Relaxed point defects in Ta2W2C3N (Cmm2)

Each is one defect in a periodic cell, named by the atoms that it adds and removes. Nearby atoms may have rearranged, and its site needn't be the most stable one. Unless it was free, the lattice is the bulk crystal's, which may come from another functional.

Cu in place of one Ta atom (C24CuN8Ta15W16), relaxed in r2SCAN:
64
Lattice="5.8973 -5.7086 5.1132 -5.8973 -5.7086 5.1132 -5.8973 -5.7086 -5.1132" pbc="T T T"
C -4.419 -5.717 -3.286
W -5.892 -7.134 -2.569
W -2.961 -4.296 -2.532
C -5.887 -8.556 -0.893
N -2.933 -8.568 -0.856
N -8.739 -8.474 -0.929
C -2.933 -5.705 -0.897
N -2.945 -2.863 -0.862
Ta -7.384 -9.968 -0.034
Ta -4.419 -9.988 -0.005
Ta -1.454 -10.008 -0.034
Ta -7.356 -7.123 0.001
Ta -4.411 -7.135 0.002
Ta -1.456 -7.144 0.007
Ta -4.419 -4.279 0.009
Ta -1.461 -4.286 0
Ta -1.482 -1.435 0.001
Cu -10.316 -9.988 0.104
C -7.375 -11.4 1.726
C -4.425 -11.403 1.728
C -1.462 -11.402 1.727
C -7.376 -8.574 1.727
C -4.413 -8.572 1.728
C -1.463 -8.576 1.726
C -4.422 -5.697 1.734
C -1.482 -5.695 1.725
C 1.478 -5.725 1.711
C -1.467 -2.866 1.725
C 1.478 -2.833 1.711
C 1.478 -8.551 1.827
W -8.833 -12.832 2.548
W -0.005 -7.144 2.548
W 0.006 -4.27 2.55
W -5.883 -12.857 2.559
W -2.938 -12.832 2.559
W -5.894 -9.985 2.551
W -2.944 -9.991 2.551
W 0.02 -9.972 2.581
W -5.9 -7.144 2.559
W -2.955 -7.119 2.559
W -2.924 -4.28 2.581
C -5.931 -14.289 4.186
C -2.956 -11.422 4.223
C -5.882 -8.554 4.223
C -0.007 -8.562 4.216
C -2.907 -5.687 4.186
C 2.947 -5.712 4.221
N -5.878 -11.439 4.259
N 0.004 -11.404 4.252
N -2.96 -8.537 4.258
N -0.007 -5.699 4.258
Ta -4.402 -12.908 5.106
Ta -4.419 -9.988 5.108
Ta -1.48 -9.981 5.113
Ta -4.436 -7.068 5.106
Ta -1.485 -7.124 5.12
Ta 1.47 -7.132 5.115
C -1.474 -11.401 6.839
C -1.459 -8.572 6.838
C 1.481 -8.57 6.847
W -2.946 -12.842 7.658
W -2.947 -9.997 7.663
W -0.017 -9.987 7.694
N -0.099 -11.502 9.298

Cu in place of one W atom (C24CuN8Ta16W15), relaxed in r2SCAN:
64
Lattice="5.8973 -5.7086 5.1132 -5.8973 -5.7086 5.1132 -5.8973 -5.7086 -5.1132" pbc="T T T"
C -4.324 -5.73 -3.423
W -2.947 -7.123 -2.551
W -5.893 -7.082 -2.544
N -8.844 -8.582 -0.862
N -2.943 -8.582 -0.862
C -5.893 -8.549 -0.901
C -2.952 -5.69 -0.894
N -2.946 -2.87 -0.862
N -5.893 -5.808 -0.708
Ta -10.285 -9.989 0.006
Ta -7.362 -9.992 -0.003
Ta -4.425 -9.992 -0.003
Ta -1.502 -9.989 0.006
Ta -7.367 -7.14 0.006
Ta -4.42 -7.14 0.006
Ta -1.459 -7.135 -0.01
Ta -1.471 -4.277 0.005
Ta -1.453 -1.422 0.002
C -7.364 -11.419 1.731
C -4.423 -11.419 1.731
C -1.566 -11.438 1.69
C -7.363 -8.567 1.734
C -4.424 -8.567 1.734
C -1.574 -8.522 1.68
C 1.582 -8.522 1.68
C -4.418 -5.707 1.739
C -1.458 -5.719 1.736
C 1.465 -5.719 1.736
C -1.46 -2.831 1.74
C 1.468 -2.831 1.74
W -8.828 -9.996 2.53
W -2.959 -9.996 2.53
Cu 0.004 -9.87 2.466
W 0.004 -7.162 2.544
W -5.893 -12.851 2.553
W -2.942 -12.832 2.562
W -5.893 -9.985 2.557
W -5.893 -7.144 2.566
W -2.947 -7.127 2.571
W 2.955 -7.127 2.571
W -2.944 -4.284 2.557
W 0.004 -4.266 2.554
C -5.893 -14.285 4.233
C -2.938 -11.399 4.219
C -5.893 -8.572 4.23
C -2.95 -5.693 4.228
N 0.004 -5.721 4.245
C 2.958 -5.693 4.229
N -5.893 -11.404 4.261
N -2.943 -8.578 4.252
C 0.004 -8.557 4.279
Ta -4.431 -12.844 5.103
Ta -4.418 -9.986 5.118
Ta -1.44 -10 5.12
Ta 1.447 -10 5.12
Ta -4.436 -7.13 5.115
Ta -1.471 -7.144 5.098
Ta 1.478 -7.144 5.098
C -1.476 -8.564 6.835
C 1.484 -8.564 6.835
C -1.471 -11.416 6.852
W -2.946 -9.993 7.67
W 0.004 -9.981 7.675
N 0.004 -11.397 9.387

Cu in place of one C atom (C23CuN8Ta16W16), relaxed in r2SCAN:
64
Lattice="5.8973 -5.7086 5.1132 -5.8973 -5.7086 5.1132 -5.8973 -5.7086 -5.1132" pbc="T T T"
Cu -4.415 -5.709 -3.336
W -6.018 -7.216 -2.512
C -5.915 -8.584 -0.875
C -2.914 -5.709 -0.911
N -2.931 -8.586 -0.846
Ta -7.381 -9.997 0.005
Ta -4.424 -9.993 0.002
Ta -1.469 -9.997 -0.002
Ta -4.423 -7.131 -0.026
Ta -1.46 -7.131 0.01
Ta -4.423 -4.286 -0.026
Ta -1.46 -4.286 0.01
C -7.356 -11.417 1.749
C -4.424 -11.417 1.733
C -4.419 -8.556 1.713
C 1.478 -8.583 1.733
C -7.347 -8.547 1.735
C -1.495 -8.549 1.732
C -4.423 -5.709 1.697
C -1.471 -5.709 1.725
C 1.471 -5.709 1.738
C -1.495 -2.868 1.732
C 1.478 -2.835 1.733
C -1.493 -11.417 1.75
W -5.893 -7.138 2.529
W -2.951 -7.126 2.534
W -2.951 -4.292 2.534
W -8.715 -12.915 2.6
W -5.875 -12.852 2.557
W -2.969 -12.838 2.559
W -5.875 -9.983 2.557
W -2.969 -9.997 2.559
W -8.715 -9.919 2.6
W -0.121 -9.91 2.601
W 0.005 -7.139 2.565
W 2.945 -7.124 2.562
W 0.005 -4.279 2.565
W 2.945 -4.293 2.562
C -5.893 -14.268 4.205
N -2.955 -14.267 4.243
C -2.962 -11.417 4.228
N -0.043 -11.417 4.246
C -5.893 -8.566 4.205
N -2.955 -8.567 4.243
C -0.018 -8.542 4.238
N -5.887 -5.709 4.229
C -2.962 -5.709 4.201
C 2.951 -5.709 4.223
N -5.888 -11.417 4.261
N 2.966 -8.54 4.267
N -0.006 -5.709 4.26
Ta -4.429 -15.633 5.01
Ta -4.429 -7.201 5.01
Ta -4.424 -12.836 5.122
Ta -1.492 -12.839 5.121
Ta -4.424 -9.999 5.122
Ta -1.492 -9.995 5.121
Ta -1.484 -7.129 5.118
Ta 1.474 -7.133 5.115
Ta 4.428 -7.129 5.112
C -1.477 -11.417 6.837
C -1.449 -8.579 6.848
C 1.478 -8.57 6.826
W 0.004 -9.988 7.642

Cu in place of one N atom (C24CuN7Ta16W16), relaxed in r2SCAN:
64
Lattice="5.8973 -5.7086 5.1132 -5.8973 -5.7086 5.1132 -5.8973 -5.7086 -5.1132" pbc="T T T"
C -4.448 -5.709 -3.41
W -5.897 -7.226 -2.678
W -2.963 -7.122 -2.548
W -2.963 -4.296 -2.548
N -8.855 -8.579 -0.861
C -5.897 -8.56 -0.887
N -2.939 -8.579 -0.861
Cu -5.897 -5.709 -0.89
C -2.95 -5.709 -0.875
Ta -10.319 -9.99 -0.03
Ta -7.369 -10.003 0.002
Ta -4.426 -10.003 0.002
Ta -1.476 -9.99 -0.03
Ta -1.465 -7.134 -0.004
Ta -1.465 -4.284 -0.004
Ta -7.457 -7.219 0.072
Ta -4.337 -7.219 0.072
Ta -4.337 -4.198 0.072
C -7.374 -11.417 1.74
C -4.42 -11.417 1.74
C -1.449 -11.417 1.703
C -1.484 -8.546 1.711
C 1.484 -8.546 1.711
C -4.405 -5.709 1.727
C -1.471 -5.709 1.731
C 1.471 -5.709 1.731
C -1.484 -2.872 1.711
C 1.484 -2.872 1.711
C -7.39 -8.592 1.754
C -4.405 -8.592 1.754
W 0 -9.9 2.435
W -5.897 -7.144 2.547
W -5.897 -12.844 2.565
W -2.934 -12.83 2.565
W -5.897 -9.991 2.565
W -2.934 -10.004 2.565
W -2.936 -7.126 2.563
W 0 -7.135 2.559
W 2.936 -7.126 2.563
W -2.936 -4.291 2.563
W 0 -4.283 2.559
W 2.936 -4.291 2.563
C -5.897 -14.274 4.206
C -2.947 -11.417 4.238
C -5.897 -8.561 4.206
C 0 -8.565 4.226
N -5.897 -5.709 4.234
C -2.946 -5.709 4.215
C 2.946 -5.709 4.215
N -5.897 -11.417 4.256
N -2.958 -8.547 4.252
N 2.958 -8.547 4.252
N 0 -5.709 4.256
Ta -4.432 -12.842 5.109
Ta -4.432 -9.992 5.109
Ta -4.422 -7.136 5.084
Ta -1.472 -7.123 5.115
Ta 1.472 -7.123 5.115
Ta 4.422 -7.136 5.084
Ta -1.56 -9.907 5.185
C -1.492 -11.417 6.841
C -1.493 -8.534 6.868
C 1.493 -8.534 6.868
W 0 -9.982 7.661
